Relaxed structures: Pm-3m VIr3(111) on P-3m1 Ta2C(0001)

1 cell of VIr3(111) on 3 of Ta2C(0001), with [1-10] along [1-100]; the film is strained by +0.0% and +0.0% in the plane and +0.1% along its normal. The learned potential PET-MAD placed the film on the substrate, for up to three pairs of terminations. DFT then relaxed up to 6 Å on each side of the interface, with the rest of the substrate held and the rest of the film rigid, and the same atoms of each slab alone.

The interface (9 C, 18 Ir, 18 Ta and 6 V atoms), relaxed in r2SCAN+rVV10:
51
Lattice="0 5.3739 0 -4.6539 -2.6869 0 0 0 40.32" pbc="T T F"
Ta -3.101 -1.787 7.373
Ta -4.653 0.9 7.373
Ta -1.55 0.9 7.373
C -4.649 -2.683 8.64
C -3.098 0.004 8.64
C -1.547 2.691 8.64
Ta -4.649 -0.892 9.886
Ta -1.546 -0.892 9.886
Ta -3.098 1.795 9.886
Ta -3.103 -1.791 12.301
Ta -1.551 0.896 12.301
Ta 0 3.583 12.301
C -3.103 0 13.553
C 0 0 13.553
C -1.551 2.687 13.553
Ta -1.551 -0.896 14.806
Ta -3.103 1.791 14.806
Ta 0 1.791 14.806
Ta -3.089 -1.77 17.242
Ta -4.652 0.901 17.241
Ta -1.565 0.919 17.248
C 0 0.006 18.432
C -3.101 0.009 18.521
C -1.543 2.697 18.508
Ta -4.648 -0.962 19.741
Ta -3.144 1.834 19.758
Ta -1.497 4.494 19.756
Ir -2.45 -1.41 22.042
Ir -2.232 1.262 22.04
Ir -0.004 5.281 22.017
V -4.63 0.086 22.169
V -3.072 2.589 24.192
Ir -3.085 -0.012 24.258
Ir -0.727 1.301 24.263
Ir -0.789 3.999 24.254
Ir -3.853 -1.374 26.449
Ir -3.864 1.321 26.441
Ir -1.532 2.65 26.443
V -1.531 -0.029 26.501
V -4.629 -0.037 28.59
Ir -2.307 1.304 28.642
Ir -4.639 2.651 28.642
Ir -2.307 3.998 28.643
Ir -3.089 -0.037 30.837
Ir -0.756 1.311 30.838
Ir -0.754 3.991 30.838
V -3.086 2.651 30.932
V -1.531 -0.038 32.913
Ir -3.845 -1.411 32.971
Ir -3.84 1.335 32.971
Ir -1.566 2.649 32.972

The strained slab of Pm-3m VIr3(111) alone (18 Ir and 6 V atoms), relaxed in r2SCAN+rVV10:
24
Lattice="0 5.3739 0 -4.6539 -2.6869 0 0 0 24" pbc="T T F"
V -4.614 0.013 6.639
Ir -2.316 1.371 6.568
Ir -4.587 2.682 6.568
Ir -2.319 3.989 6.568
V -3.076 2.676 8.593
Ir -3.077 -0.004 8.713
Ir -0.745 1.341 8.714
Ir -0.744 4.023 8.713
Ir -3.848 -1.342 10.902
Ir -3.847 1.343 10.899
Ir -1.518 2.687 10.901
V -1.518 0.006 10.96
V -4.619 -0.003 13.046
Ir -2.297 1.338 13.098
Ir -4.629 2.685 13.098
Ir -2.296 4.032 13.099
Ir -3.079 -0.003 15.292
Ir -0.745 1.345 15.294
Ir -0.744 4.025 15.294
V -3.076 2.685 15.388
Ir -3.834 -1.377 17.427
V -1.52 -0.004 17.369
Ir -3.829 1.369 17.427
Ir -1.555 2.684 17.428
